Relaxed structures from a DFT study of interstitial H at the extrinsic stacking fault on (111) in SiC (F-43m)

They can include metastable forms and reference structures, such as a clean host or a free molecule. Learned potentials proposed many of the starting structures, and made any amorphous part.

A guest at one site (C120HSi120, charge +1), relaxed in r2SCAN:
241
Lattice="9.2414 -5.3355 0 0 10.671 0 0 0 25.1666" pbc="T T T"
C 7.673 -2.669 1.874
C 3.085 -0.025 1.869
C 6.16 -0.005 1.878
C 9.224 0.015 1.874
C 1.506 2.682 1.931
C 4.64 2.667 1.869
C 7.7 2.667 1.876
C 3.081 5.341 1.875
C 6.154 5.329 1.878
C 9.232 5.323 1.875
C 1.537 8.003 1.878
C 4.615 7.996 1.876
Si 9.145 -3.598 2.507
Si 4.633 -0.91 2.512
Si 7.693 -0.89 2.513
Si 3.211 1.698 2.502
Si 6.18 1.769 2.512
Si 9.235 1.79 2.512
Si 4.619 4.448 2.513
Si 7.688 4.435 2.512
Si 1.524 4.539 2.508
Si 3.078 7.121 2.512
Si 6.142 7.104 2.512
Si 1.533 9.774 2.513
H 1.711 2.548 3.013
C 9.235 -3.564 4.387
C 4.62 -0.897 4.395
C 7.697 -0.893 4.394
C 3.086 1.769 4.38
C 6.162 1.773 4.395
C 9.24 1.775 4.395
C 1.538 4.445 4.387
C 4.622 4.442 4.394
C 7.699 4.44 4.395
C 3.079 7.11 4.395
C 6.158 7.108 4.395
C 1.539 9.774 4.394
Si 6.16 -1.786 5.031
Si 9.232 -1.779 5.028
Si 1.536 0.871 5.028
Si 4.631 0.877 5.035
Si 7.702 0.885 5.031
Si 3.089 3.56 5.028
Si 6.161 3.551 5.03
Si 9.238 3.551 5.03
Si 1.539 6.227 5.033
Si 4.619 6.221 5.031
Si 7.692 6.215 5.033
Si 3.08 8.886 5.03
C 6.16 -1.784 6.911
C 1.54 0.885 6.906
C 4.62 0.884 6.911
C 7.7 0.884 6.911
C -0.001 3.551 6.907
C 3.079 3.55 6.906
C 6.16 3.551 6.911
C 9.24 3.552 6.911
C 1.539 6.219 6.912
C 4.619 6.219 6.911
C 7.7 6.219 6.911
C 3.079 8.887 6.911
Si 7.7 -2.673 7.543
Si 3.08 -0.007 7.543
Si 6.161 -0.007 7.544
Si 9.24 -0.005 7.543
Si 1.539 2.663 7.541
Si 4.621 2.663 7.543
Si 7.7 2.662 7.544
Si 3.08 5.331 7.543
Si 6.159 5.33 7.544
Si 9.24 5.329 7.543
Si 1.539 7.998 7.544
Si 4.62 7.997 7.544
C 7.701 -2.673 9.424
C 3.079 -0.006 9.424
C 6.16 -0.006 9.425
C 1.54 2.662 9.422
C 4.619 2.662 9.424
C 7.7 2.662 9.425
C -0.001 5.329 9.424
C 3.08 5.329 9.424
C 6.16 5.33 9.425
C 1.54 7.997 9.425
C 4.62 7.997 9.425
C 0 10.666 9.424
Si 4.62 -0.895 10.06
Si 7.7 -0.895 10.061
Si 0 1.773 10.06
Si 3.08 1.773 10.06
Si 6.16 1.773 10.06
Si 1.539 4.44 10.06
Si 4.62 4.44 10.06
Si 7.701 4.44 10.06
Si -0.001 7.108 10.06
Si 3.08 7.108 10.06
Si 6.16 7.108 10.06
Si 1.54 9.776 10.06
C 4.62 -0.895 11.95
C 7.701 -0.895 11.95
C 0 1.773 11.949
C 3.08 1.772 11.949
C 6.16 1.773 11.95
C 1.54 4.44 11.949
C 4.62 4.44 11.95
C 7.701 4.44 11.95
C 0 7.108 11.95
C 3.08 7.108 11.95
C 6.161 7.108 11.95
C 1.54 9.776 11.95
Si 7.701 -2.674 12.577
Si 3.08 -0.006 12.577
Si 6.161 -0.006 12.577
Si 1.54 2.662 12.577
Si 4.62 2.662 12.577
Si 7.701 2.662 12.577
Si 0 5.329 12.577
Si 3.08 5.329 12.577
Si 6.161 5.329 12.577
Si 1.54 7.997 12.577
Si 4.62 7.997 12.577
Si 0 10.665 12.577
C 7.701 -2.674 14.462
C 3.081 -0.006 14.462
C 6.161 -0.006 14.462
C 1.54 2.661 14.462
C 4.621 2.661 14.462
C 7.701 2.661 14.462
C 0 5.329 14.462
C 3.08 5.329 14.462
C 6.161 5.329 14.462
C 1.54 7.997 14.462
C 4.621 7.997 14.462
C 0 10.665 14.462
Si 6.161 -1.785 15.094
Si 1.54 0.883 15.094
Si 4.621 0.883 15.094
Si 7.701 0.883 15.094
Si 0 3.551 15.094
Si 3.08 3.55 15.094
Si 6.161 3.551 15.094
Si 1.54 6.218 15.094
Si 4.621 6.218 15.094
Si 7.701 6.218 15.094
Si 0 8.886 15.094
Si 3.081 8.886 15.094
C 6.162 -1.785 16.988
C 1.541 0.883 16.988
C 4.622 0.882 16.988
C 7.702 0.882 16.988
C 0.001 3.55 16.988
C 3.081 3.55 16.988
C 6.161 3.55 16.988
C 1.541 6.218 16.988
C 4.621 6.218 16.988
C 7.701 6.218 16.988
C 0 8.886 16.988
C 3.081 8.886 16.988
Si 7.702 -2.675 17.61
Si 3.081 -0.007 17.61
Si 6.162 -0.007 17.61
Si 1.541 2.661 17.61
Si 4.621 2.661 17.61
Si 7.702 2.661 17.609
Si 0.001 5.329 17.61
Si 3.081 5.329 17.61
Si 6.161 5.329 17.61
Si 1.541 7.997 17.61
Si 4.621 7.996 17.609
Si 0.001 10.665 17.61
C 7.702 -2.675 19.502
C 3.082 -0.006 19.501
C 6.164 -0.008 19.502
C 1.541 2.661 19.502
C 4.621 2.66 19.501
C 7.702 2.661 19.5
C 0.001 5.328 19.502
C 3.081 5.328 19.502
C 6.161 5.328 19.501
C 1.541 7.998 19.501
C 4.621 7.996 19.5
C 0.001 10.665 19.502
Si 4.622 -0.897 20.122
Si 7.704 -0.897 20.126
Si 0.001 1.772 20.124
Si 3.081 1.772 20.123
Si 6.163 1.771 20.122
Si 1.541 4.439 20.124
Si 4.62 4.439 20.124
Si 7.702 4.439 20.122
Si 0.001 7.108 20.122
Si 3.081 7.107 20.122
Si 6.161 7.107 20.122
Si 1.541 9.776 20.123
C 4.622 -0.897 22.014
C 7.706 -0.899 22.023
C 0.002 1.771 22.021
C 3.081 1.772 22.019
C 6.163 1.771 22.015
C 1.542 4.439 22.021
C 4.62 4.438 22.02
C 7.702 4.44 22.015
C 0.001 7.108 22.015
C 3.081 7.107 22.015
C 6.161 7.107 22.015
C 1.541 9.777 22.019
Si 6.161 -1.786 22.636
Si 1.542 0.883 22.637
Si 4.624 0.881 22.634
Si 7.703 0.883 22.636
Si 0.005 3.548 22.643
Si 3.081 3.549 22.637
Si 6.163 3.55 22.634
Si 1.541 6.22 22.636
Si 4.621 6.218 22.636
Si 7.7 6.217 22.636
Si 0 8.886 22.636
Si 3.082 8.884 22.634
C 6.161 -1.785 24.529
C 1.543 0.882 24.547
C 4.624 0.881 24.528
C 7.702 0.882 24.529
C 3.082 3.548 24.548
C 6.164 3.551 24.527
C 1.54 6.22 24.53
C 4.621 6.218 24.529
C 7.699 6.218 24.53
C 0.001 8.886 24.529
C 3.082 8.883 24.527
C 0.011 3.544 24.558
Si 3.09 -0.016 25.144
Si 1.555 2.652 25.132
Si 4.634 2.658 25.143
Si 7.693 -2.678 25.152
Si 6.164 -0.008 25.153
Si 7.703 2.662 25.152
Si -0.001 5.338 25.153
Si 3.081 5.338 25.152
Si 6.159 5.328 25.153
Si 9.233 5.324 25.152
Si 1.54 7.999 25.153
Si 4.621 7.995 25.152

A guest at one site (C120HSi120, charge +1), relaxed in r2SCAN:
241
Lattice="9.2414 -5.3355 0 0 10.671 0 0 0 25.1666" pbc="T T T"
H 0.817 0.477 1.253
C 4.621 -2.667 1.879
C 7.695 -2.661 1.884
C 0.05 0.03 1.921
C 3.076 -0.005 1.885
C 6.161 0.006 1.878
C 9.24 0.002 1.879
C 1.532 2.668 1.885
C 4.618 2.668 1.878
C 7.709 2.675 1.87
C 3.084 5.335 1.878
C 6.17 5.341 1.87
C 1.541 7.997 1.884
Si 6.157 -3.552 2.515
Si 4.628 -0.889 2.514
Si 7.698 -0.877 2.515
Si 3.082 1.781 2.519
Si 6.158 1.782 2.511
Si 4.621 4.445 2.51
Si 7.678 4.435 2.495
Si 1.543 4.455 2.514
Si 0.001 7.11 2.515
Si 3.089 7.107 2.515
Si 9.223 -3.482 2.575
Si 1.595 9.731 2.574
C 6.163 -3.554 4.396
C 1.552 -0.892 4.425
C 4.626 -0.886 4.397
C 7.704 -0.884 4.398
C 0.002 1.792 4.425
C 3.083 1.782 4.399
C 6.166 1.784 4.392
C 1.544 4.451 4.397
C 4.627 4.45 4.392
C 7.722 4.46 4.372
C 0.002 7.117 4.396
C 3.085 7.116 4.398
Si 7.7 -4.438 5.035
Si 3.097 -1.782 5.045
Si 6.165 -1.775 5.032
Si 1.55 0.896 5.042
Si 4.626 0.893 5.03
Si 7.703 0.894 5.031
Si 0.004 3.575 5.045
Si 3.085 3.562 5.03
Si 6.167 3.562 5.02
Si 1.544 6.229 5.032
Si 4.624 6.227 5.031
Si 0.005 8.89 5.035
C 7.703 -4.445 6.913
C 3.087 -1.777 6.92
C 6.164 -1.776 6.913
C 1.544 0.893 6.917
C 4.625 0.893 6.911
C 7.704 0.893 6.912
C 0.003 3.564 6.92
C 3.084 3.561 6.911
C 6.169 3.563 6.903
C 1.543 6.229 6.913
C 4.624 6.227 6.912
C 0.001 8.896 6.912
Si 4.626 -2.667 7.548
Si 7.704 -2.664 7.546
Si 0.002 0.003 7.545
Si 3.086 0.003 7.547
Si 6.164 0.003 7.544
Si 1.544 2.673 7.547
Si 4.625 2.672 7.539
Si 7.703 2.67 7.544
Si 0.002 5.342 7.548
Si 3.083 5.339 7.544
Si 6.163 5.338 7.544
Si 1.543 8.006 7.545
C 4.623 -2.666 9.428
C 7.703 -2.666 9.426
C 0.001 0.002 9.426
C 3.083 0.003 9.427
C 6.162 0.002 9.425
C 1.542 2.671 9.427
C 4.624 2.671 9.422
C 7.702 2.67 9.425
C 0.001 5.339 9.428
C 3.082 5.338 9.425
C 6.162 5.337 9.425
C 1.541 8.006 9.426
Si 6.162 -3.556 10.061
Si 1.542 -0.887 10.061
Si 4.623 -0.888 10.061
Si 7.702 -0.887 10.061
Si 0.002 1.781 10.061
Si 3.083 1.781 10.06
Si 6.162 1.781 10.059
Si 1.541 4.449 10.061
Si 4.622 4.448 10.059
Si 7.702 4.448 10.06
Si 0.001 7.117 10.061
Si 3.082 7.116 10.061
C 1.54 -0.888 11.95
C 7.7 -0.888 11.95
C 0 1.78 11.95
C 3.081 1.78 11.949
C 6.16 1.78 11.949
C 4.62 4.447 11.949
C 7.701 4.447 11.95
C 3.08 7.115 11.95
C 6.161 -3.556 11.95
C 4.62 -0.888 11.95
C 1.54 4.448 11.95
C -0.001 7.116 11.95
Si 4.62 -2.667 12.575
Si 7.7 -2.667 12.575
Si -0.001 0.001 12.575
Si 3.08 0.001 12.575
Si 6.16 0.001 12.575
Si 9.24 0.001 12.575
Si 1.54 2.669 12.575
Si 4.62 2.669 12.575
Si 7.7 2.669 12.575
Si 3.08 5.336 12.575
Si 6.16 5.336 12.575
Si 1.539 8.004 12.575
C 7.699 -2.668 14.461
C 3.078 0 14.461
C 6.158 0 14.461
C 9.239 0 14.461
C 1.538 2.668 14.461
C 4.618 2.668 14.461
C 7.698 2.668 14.461
C 3.078 5.335 14.461
C 6.158 5.335 14.461
C 9.239 5.335 14.461
C 1.538 8.003 14.461
C 4.618 8.003 14.461
Si 6.158 -1.779 15.091
Si 9.239 -1.779 15.09
Si 1.537 0.889 15.09
Si 4.618 0.889 15.091
Si 7.698 0.889 15.091
Si 3.078 3.557 15.091
Si 6.158 3.557 15.091
Si 9.238 3.557 15.09
Si 1.537 6.224 15.091
Si 4.618 6.225 15.091
Si 7.698 6.224 15.09
Si 3.078 8.892 15.09
C 6.156 -1.78 16.985
C 9.237 -1.78 16.984
C 1.536 0.888 16.985
C 4.616 0.888 16.985
C 7.697 0.888 16.985
C 3.076 3.556 16.985
C 6.156 3.556 16.985
C 9.237 3.556 16.985
C 1.536 6.223 16.985
C 4.616 6.224 16.985
C 7.696 6.223 16.985
C 3.076 8.892 16.984
Si 7.696 -2.669 17.605
Si 3.076 -0.001 17.605
Si 6.156 -0.001 17.606
Si 9.237 -0.002 17.605
Si 1.536 2.667 17.605
Si 4.616 2.666 17.606
Si 7.696 2.666 17.605
Si 3.075 5.334 17.606
Si 6.155 5.334 17.605
Si 9.236 5.334 17.604
Si 1.535 8.002 17.604
Si 4.615 8.002 17.605
C 7.694 -2.67 19.496
C 3.075 -0.002 19.497
C 6.154 -0.003 19.497
C 9.235 -0.004 19.496
C 1.534 2.666 19.497
C 4.614 2.666 19.497
C 7.694 2.664 19.496
C 3.074 5.333 19.497
C 6.153 5.333 19.496
C 9.235 5.333 19.496
C 1.533 8 19.496
C 4.613 8.002 19.496
Si 9.235 -3.558 20.114
Si 4.614 -0.892 20.119
Si 7.694 -0.892 20.118
Si 3.074 1.776 20.117
Si 6.154 1.775 20.119
Si 9.235 1.773 20.114
Si 1.534 4.444 20.119
Si 4.613 4.444 20.119
Si 7.693 4.443 20.113
Si 3.073 7.111 20.118
Si 6.152 7.113 20.114
Si 1.534 9.779 20.114
C 9.232 -3.559 22.01
C 4.613 -0.892 22.014
C 7.693 -0.893 22.012
C 3.074 1.776 22.012
C 6.152 1.774 22.013
C 9.233 1.769 22.008
C 1.532 4.443 22.014
C 4.612 4.443 22.013
C 7.692 4.442 22.009
C 3.071 7.111 22.012
C 6.147 7.114 22.008
C 1.533 9.777 22.01
Si 6.153 -1.78 22.635
Si 9.233 -1.779 22.633
Si 1.535 0.888 22.616
Si 4.613 0.885 22.635
Si 7.691 0.883 22.633
Si 9.233 3.543 22.609
Si 3.071 3.555 22.635
Si 6.149 3.552 22.632
Si 1.533 6.221 22.635
Si 4.609 6.221 22.633
Si 7.684 6.226 22.609
Si 3.075 8.887 22.633
C 6.154 -1.783 24.53
C 9.232 -1.779 24.528
C 1.52 0.879 24.525
C 4.609 0.885 24.53
C 7.691 0.883 24.527
C 9.229 3.532 24.516
C 3.069 3.551 24.53
C 6.15 3.552 24.526
C 1.531 6.223 24.53
C 4.609 6.221 24.527
C 7.672 6.228 24.516
C 3.074 8.886 24.528
Si 9.184 5.303 24.988
Si 7.681 2.653 25.148
Si 6.137 5.328 25.148
Si 7.696 -2.659 25.158
Si 3.08 -0.014 25.153
Si 6.153 -0.004 25.156
Si 9.233 0.001 25.157
Si 1.526 2.677 25.153
Si 4.609 2.663 25.156
Si 3.072 5.332 25.156
Si 1.544 7.996 25.158
Si 4.616 7.998 25.157

A guest at one site (C120HSi120, charge +1), relaxed in r2SCAN:
241
Lattice="9.2414 -5.3355 0 0 10.671 0 0 0 25.1666" pbc="T T T"
C 9.24 -5.336 1.878
C 4.619 -2.668 1.876
C 7.7 -2.668 1.877
C 3.078 0 1.878
C 6.159 0 1.877
C 9.24 0.001 1.878
C 1.538 2.668 1.878
C 4.618 2.667 1.878
C 7.699 2.668 1.878
C 3.079 5.336 1.877
C 6.159 5.335 1.877
C 1.538 8.004 1.878
Si 6.159 -3.557 2.497
Si 9.24 -3.557 2.499
Si 1.538 -0.889 2.501
Si 4.619 -0.889 2.499
Si 7.699 -0.889 2.497
Si 3.077 1.778 2.501
Si 6.158 1.778 2.499
Si 9.239 1.78 2.501
Si 1.539 4.448 2.499
Si 4.619 4.446 2.497
Si 7.699 4.446 2.499
Si 3.079 7.114 2.499
C 6.157 -3.556 4.39
C 9.238 -3.557 4.394
C 1.537 -0.889 4.397
C 4.618 -0.889 4.392
C 7.699 -0.89 4.39
C 3.075 1.778 4.397
C 6.157 1.777 4.391
C 9.238 1.782 4.397
C 1.539 4.448 4.391
C 4.619 4.447 4.39
C 7.698 4.447 4.394
C 3.078 7.115 4.392
Si 7.695 -4.444 5.005
Si 3.079 -1.779 5.014
Si 6.158 -1.777 5.01
Si 9.24 -1.776 5.009
Si 1.535 0.888 5.016
Si 4.617 0.888 5.014
Si 7.698 0.888 5.01
Si 3.079 3.559 5.01
Si 6.157 3.555 5.009
Si 9.238 3.561 5.016
Si 1.538 6.227 5.014
Si 4.617 6.225 5.01
C 3.08 -1.779 6.909
C 6.158 -1.777 6.904
C 1.528 0.888 6.925
C 4.615 0.888 6.908
C 7.698 0.885 6.902
C 0 3.56 6.904
C 3.082 3.56 6.902
C 6.158 3.554 6.904
C 9.235 3.567 6.925
C 1.537 6.229 6.908
C 4.617 6.225 6.904
C 7.685 6.233 6.906
Si 4.621 -2.669 7.529
Si 7.698 -2.656 7.519
Si 3.079 -0.005 7.534
Si 6.156 -0.002 7.526
Si 1.545 2.678 7.516
Si 4.618 2.665 7.528
Si 7.693 2.657 7.516
Si 0 5.338 7.528
Si 3.079 5.339 7.526
Si 6.149 5.331 7.519
Si 9.21 5.353 7.502
Si 1.543 8.005 7.533
C 4.632 -2.675 9.421
C 7.709 -2.662 9.413
C 0.026 -0.015 9.435
C 3.087 -0.005 9.424
C 6.159 -0.011 9.417
C 7.696 2.619 9.407
C 1.579 2.695 9.407
C 4.624 2.662 9.42
C 0.006 5.333 9.42
C 3.088 5.341 9.417
C 6.159 5.324 9.413
C 1.547 7.999 9.424
Si 6.169 -3.563 10.061
Si 1.587 -0.917 10.079
Si 4.629 -0.9 10.059
Si 7.7 -0.877 10.058
Si 3.096 1.773 10.062
Si 6.147 1.751 10.059
Si 0.047 1.938 10.056
Si 7.585 4.324 10.056
Si 4.608 4.439 10.058
Si 1.556 4.471 10.059
Si 0.012 7.102 10.062
Si 3.093 7.111 10.059
H 8.736 5.625 10.359
C 6.168 -3.562 11.947
C 4.625 -0.894 11.949
C 7.704 -0.89 11.947
C 0.009 1.784 11.935
C 3.085 1.775 11.949
C 6.163 1.772 11.947
C 1.546 4.446 11.947
C 4.622 4.443 11.947
C 7.699 4.434 11.936
C 0.004 7.11 11.949
C 3.086 7.112 11.949
C 1.545 -0.893 11.956
Si 4.624 -2.671 12.581
Si 7.7 -2.665 12.582
Si 0.009 -0.006 12.593
Si 3.09 -0.002 12.585
Si 6.163 -0.005 12.583
Si 1.555 2.671 12.585
Si 4.625 2.665 12.582
Si 7.705 2.652 12.585
Si 0.004 5.332 12.582
Si 3.085 5.335 12.583
Si 6.157 5.333 12.582
Si 1.546 7.995 12.585
C 4.625 -2.671 14.461
C 7.705 -2.67 14.459
C 0 -0.001 14.46
C 3.084 -0.003 14.463
C 6.164 -0.003 14.462
C 1.543 2.665 14.461
C 4.624 2.665 14.461
C 7.704 2.665 14.461
C 0.003 5.333 14.461
C 3.084 5.333 14.462
C 6.164 5.332 14.459
C 1.543 8 14.463
Si 7.701 -4.447 15.1
Si 3.084 -1.782 15.1
Si 6.163 -1.781 15.099
Si 1.545 0.888 15.1
Si 4.624 0.887 15.101
Si 7.704 0.885 15.1
Si 0.003 3.555 15.1
Si 3.085 3.555 15.1
Si 6.163 3.554 15.1
Si 1.543 6.221 15.101
Si 4.623 6.222 15.099
Si 0.003 8.887 15.1
C 7.703 -4.448 16.986
C 3.083 -1.781 16.987
C 6.163 -1.781 16.986
C 1.542 0.887 16.986
C 4.623 0.887 16.987
C 7.703 0.887 16.987
C 0.002 3.555 16.986
C 3.082 3.555 16.987
C 6.163 3.555 16.986
C 1.542 6.223 16.987
C 4.623 6.222 16.986
C 0.002 8.891 16.986
Si 4.623 -2.67 17.616
Si 7.703 -2.669 17.616
Si 0.001 -0.002 17.616
Si 3.082 -0.002 17.616
Si 6.163 -0.002 17.616
Si 1.542 2.666 17.616
Si 4.622 2.666 17.617
Si 7.703 2.666 17.616
Si 0.002 5.334 17.617
Si 3.082 5.333 17.616
Si 6.162 5.333 17.616
Si 1.542 8.001 17.616
C 4.622 -2.669 19.499
C 7.702 -2.669 19.499
C 0.001 -0.001 19.499
C 3.081 -0.002 19.499
C 6.162 -0.002 19.499
C 1.541 2.666 19.499
C 4.622 2.666 19.499
C 7.702 2.666 19.499
C 0.001 5.334 19.499
C 3.082 5.334 19.499
C 6.162 5.334 19.499
C 1.541 8.002 19.499
Si 6.162 -3.559 20.128
Si 1.541 -0.891 20.128
Si 4.621 -0.891 20.128
Si 7.702 -0.891 20.128
Si 0.001 1.777 20.128
Si 3.081 1.777 20.128
Si 6.162 1.777 20.128
Si 1.541 4.445 20.128
Si 4.622 4.445 20.128
Si 7.702 4.445 20.128
Si 0.001 7.113 20.128
Si 3.081 7.113 20.128
C 6.161 -3.558 22.014
C 1.54 -0.89 22.014
C 4.621 -0.89 22.014
C 7.701 -0.89 22.014
C 0 1.778 22.014
C 3.08 1.777 22.014
C 6.161 1.777 22.014
C 1.54 4.445 22.014
C 4.621 4.445 22.014
C 7.701 4.445 22.014
C 0 7.113 22.014
C 3.08 7.113 22.014
Si 7.701 -4.447 22.64
Si 3.08 -1.779 22.641
Si 6.161 -1.779 22.64
Si 1.54 0.888 22.641
Si 4.62 0.888 22.641
Si 7.701 0.888 22.641
Si 0 3.556 22.641
Si 3.08 3.556 22.641
Si 6.161 3.556 22.641
Si 1.54 6.224 22.641
Si 4.621 6.224 22.64
Si 0 8.892 22.641
C 7.7 -4.447 24.529
C 3.079 -1.779 24.529
C 6.16 -1.779 24.529
C 1.539 0.889 24.529
C 4.619 0.889 24.529
C 7.7 0.889 24.529
C -0.001 3.557 24.529
C 3.079 3.557 24.529
C 6.16 3.556 24.529
C 9.24 3.557 24.529
C 1.539 6.225 24.529
C 4.62 6.224 24.529
Si 9.24 -5.336 25.153
Si 4.62 -2.668 25.152
Si 7.7 -2.668 25.152
Si 3.079 0 25.153
Si 6.16 -0.001 25.153
Si 9.24 0 25.153
Si 1.539 2.668 25.153
Si 4.619 2.667 25.153
Si 7.7 2.667 25.153
Si 3.079 5.335 25.153
Si 6.16 5.335 25.152
Si 1.539 8.003 25.153

A guest at one site (C120HSi120, charge +1), relaxed in r2SCAN:
241
Lattice="9.2414 -5.3355 0 0 10.671 0 0 0 25.1666" pbc="T T T"
C 7.694 -2.671 1.876
C 3.075 -0.003 1.877
C 6.154 -0.003 1.877
C 9.235 -0.005 1.876
C 1.534 2.665 1.877
C 4.615 2.665 1.877
C 7.694 2.664 1.876
C 3.074 5.333 1.877
C 6.153 5.333 1.876
C 9.235 5.333 1.876
C 1.534 8 1.876
C 4.613 8.001 1.876
Si 9.235 -3.559 2.494
Si 4.614 -0.892 2.499
Si 7.694 -0.893 2.498
Si 3.074 1.776 2.497
Si 6.154 1.775 2.499
Si 9.235 1.773 2.494
Si 1.534 4.443 2.499
Si 4.613 4.443 2.499
Si 7.693 4.443 2.493
Si 3.073 7.111 2.498
Si 6.152 7.112 2.494
Si 1.535 9.778 2.494
C 9.232 -3.56 4.389
C 4.613 -0.893 4.393
C 7.693 -0.894 4.391
C 3.074 1.775 4.392
C 6.152 1.774 4.393
C 9.233 1.769 4.388
C 1.532 4.442 4.393
C 4.612 4.442 4.393
C 7.692 4.442 4.388
C 3.072 7.11 4.391
C 6.148 7.113 4.388
C 1.533 9.777 4.389
Si 6.153 -1.781 5.015
Si 9.233 -1.779 5.012
Si 1.535 0.887 4.997
Si 4.613 0.884 5.015
Si 7.691 0.883 5.013
Si 9.233 3.543 4.99
Si 3.072 3.554 5.015
Si 6.15 3.551 5.012
Si 1.534 6.22 5.015
Si 4.61 6.221 5.013
Si 7.684 6.226 4.99
Si 3.075 8.887 5.012
C 6.154 -1.783 6.91
C 9.232 -1.78 6.907
C 1.52 0.878 6.905
C 4.609 0.884 6.91
C 7.692 0.882 6.906
C 9.229 3.532 6.895
C 3.07 3.55 6.91
C 6.15 3.551 6.906
C 1.532 6.222 6.91
C 4.609 6.221 6.906
C 7.672 6.228 6.895
C 3.074 8.886 6.907
Si 9.184 5.303 7.376
Si 7.695 -2.66 7.535
Si 3.08 -0.015 7.532
Si 6.153 -0.004 7.534
Si 9.234 0 7.535
Si 1.527 2.676 7.532
Si 4.609 2.662 7.535
Si 7.682 2.653 7.526
Si 3.072 5.332 7.534
Si 6.138 5.328 7.526
Si 1.543 7.996 7.535
Si 4.616 7.998 7.535
H 0.835 0.484 8.816
C 4.62 -2.667 9.424
C 7.694 -2.661 9.427
C 3.075 -0.005 9.43
C 6.161 0.006 9.422
C 1.532 2.667 9.43
C 4.618 2.667 9.423
C 7.71 2.675 9.415
C -0.001 5.336 9.424
C 3.085 5.334 9.422
C 6.171 5.341 9.415
C 1.542 7.995 9.427
C 0.049 0.029 9.456
Si 7.678 4.434 10.045
Si 6.157 -3.551 10.064
Si 9.221 -3.482 10.123
Si 4.628 -0.888 10.063
Si 7.697 -0.877 10.064
Si 3.082 1.78 10.071
Si 6.158 1.782 10.061
Si 4.622 4.443 10.061
Si 1.544 4.453 10.063
Si 0.003 7.109 10.064
Si 3.088 7.106 10.064
Si 1.594 9.728 10.123
C 6.166 1.785 11.948
C 4.628 4.449 11.948
C 7.719 4.458 11.926
C 6.164 -3.552 11.951
C 1.551 -0.894 11.979
C 4.625 -0.885 11.952
C 7.703 -0.885 11.953
C 0.001 1.791 11.979
C 3.083 1.781 11.957
C 1.545 4.449 11.952
C 0.005 7.115 11.951
C 3.084 7.115 11.953
Si 4.623 -2.664 12.585
Si 7.694 -2.657 12.597
Si 0.007 0.005 12.591
Si 3.094 0.005 12.595
Si 6.165 0.006 12.584
Si 1.55 2.678 12.595
Si 4.626 2.672 12.584
Si 7.709 2.67 12.576
Si 0.004 5.337 12.585
Si 3.087 5.337 12.584
Si 6.166 5.342 12.576
Si 1.545 7.993 12.597
C 4.624 -2.665 14.464
C 7.701 -2.663 14.471
C 0.003 0.002 14.465
C 3.085 0.003 14.47
C 6.164 0.004 14.464
C 1.544 2.672 14.47
C 4.624 2.671 14.464
C 7.705 2.674 14.457
C 0.003 5.338 14.464
C 3.085 5.337 14.464
C 6.168 5.337 14.457
C 1.543 8.002 14.471
Si 7.703 -4.443 15.103
Si 3.084 -1.777 15.105
Si 6.161 -1.774 15.105
Si 1.544 0.892 15.104
Si 4.625 0.893 15.104
Si 7.704 0.893 15.099
Si 0.002 3.561 15.105
Si 3.085 3.56 15.104
Si 6.164 3.56 15.099
Si 1.544 6.224 15.105
Si 4.625 6.227 15.099
Si 0.003 8.894 15.103
C 7.702 -4.445 16.989
C 3.082 -1.777 16.991
C 6.161 -1.776 16.991
C 1.541 0.89 16.99
C 4.622 0.891 16.99
C 7.703 0.892 16.987
C 0.001 3.559 16.991
C 3.082 3.558 16.99
C 6.163 3.559 16.987
C 1.542 6.225 16.991
C 4.623 6.226 16.987
C 0.001 8.894 16.989
Si 4.622 -2.667 17.618
Si 7.701 -2.666 17.618
Si 0.001 0.001 17.618
Si 3.082 0.001 17.618
Si 6.162 0.002 17.618
Si 1.541 2.669 17.618
Si 4.622 2.67 17.618
Si 7.702 2.669 17.617
Si 0.001 5.337 17.618
Si 3.082 5.337 17.618
Si 6.162 5.337 17.617
Si 1.541 8.004 17.618
C 4.62 -2.668 19.501
C 7.7 -2.668 19.501
C -0.001 0 19.501
C 3.08 0 19.501
C 6.161 0.001 19.501
C 9.24 0.001 19.501
C 1.54 2.668 19.501
C 4.62 2.668 19.501
C 7.7 2.668 19.501
C 3.08 5.336 19.501
C 6.16 5.336 19.501
C 1.539 8.004 19.501
Si 6.16 -3.557 20.129
Si 9.24 -3.557 20.129
Si 1.539 -0.889 20.129
Si 4.62 -0.889 20.129
Si 7.7 -0.889 20.129
Si 3.08 1.779 20.129
Si 6.16 1.779 20.129
Si 9.24 1.779 20.129
Si 1.539 4.447 20.129
Si 4.62 4.447 20.129
Si 7.7 4.446 20.129
Si 3.079 7.114 20.129
C 9.239 -3.558 22.015
C 4.618 -0.89 22.015
C 7.698 -0.89 22.015
C 3.078 1.778 22.015
C 6.158 1.778 22.015
C 9.239 1.778 22.015
C 1.538 4.446 22.015
C 4.618 4.446 22.015
C 7.698 4.445 22.015
C 3.078 7.113 22.015
C 6.158 7.113 22.015
C 1.537 9.781 22.015
Si 6.158 -1.779 22.64
Si 9.239 -1.78 22.64
Si 1.537 0.888 22.64
Si 4.618 0.888 22.64
Si 7.698 0.888 22.64
Si 3.078 3.556 22.64
Si 6.158 3.556 22.64
Si 9.238 3.556 22.64
Si 1.537 6.224 22.64
Si 4.618 6.224 22.64
Si 7.698 6.224 22.64
Si 3.077 8.892 22.64
C 6.156 -1.78 24.529
C 9.237 -1.781 24.529
C 1.536 0.888 24.529
C 4.616 0.888 24.529
C 7.697 0.887 24.529
C 3.076 3.555 24.529
C 6.156 3.555 24.529
C 9.237 3.555 24.529
C 1.536 6.223 24.529
C 4.616 6.223 24.529
C 7.696 6.223 24.529
C 3.076 8.891 24.529
Si 7.696 -2.67 25.151
Si 3.076 -0.002 25.152
Si 6.156 -0.002 25.152
Si 9.237 -0.003 25.151
Si 1.536 2.666 25.152
Si 4.616 2.666 25.152
Si 7.696 2.665 25.151
Si 3.075 5.334 25.152
Si 6.155 5.334 25.151
Si 9.237 5.334 25.151
Si 1.535 8.001 25.151
Si 4.615 8.002 25.151
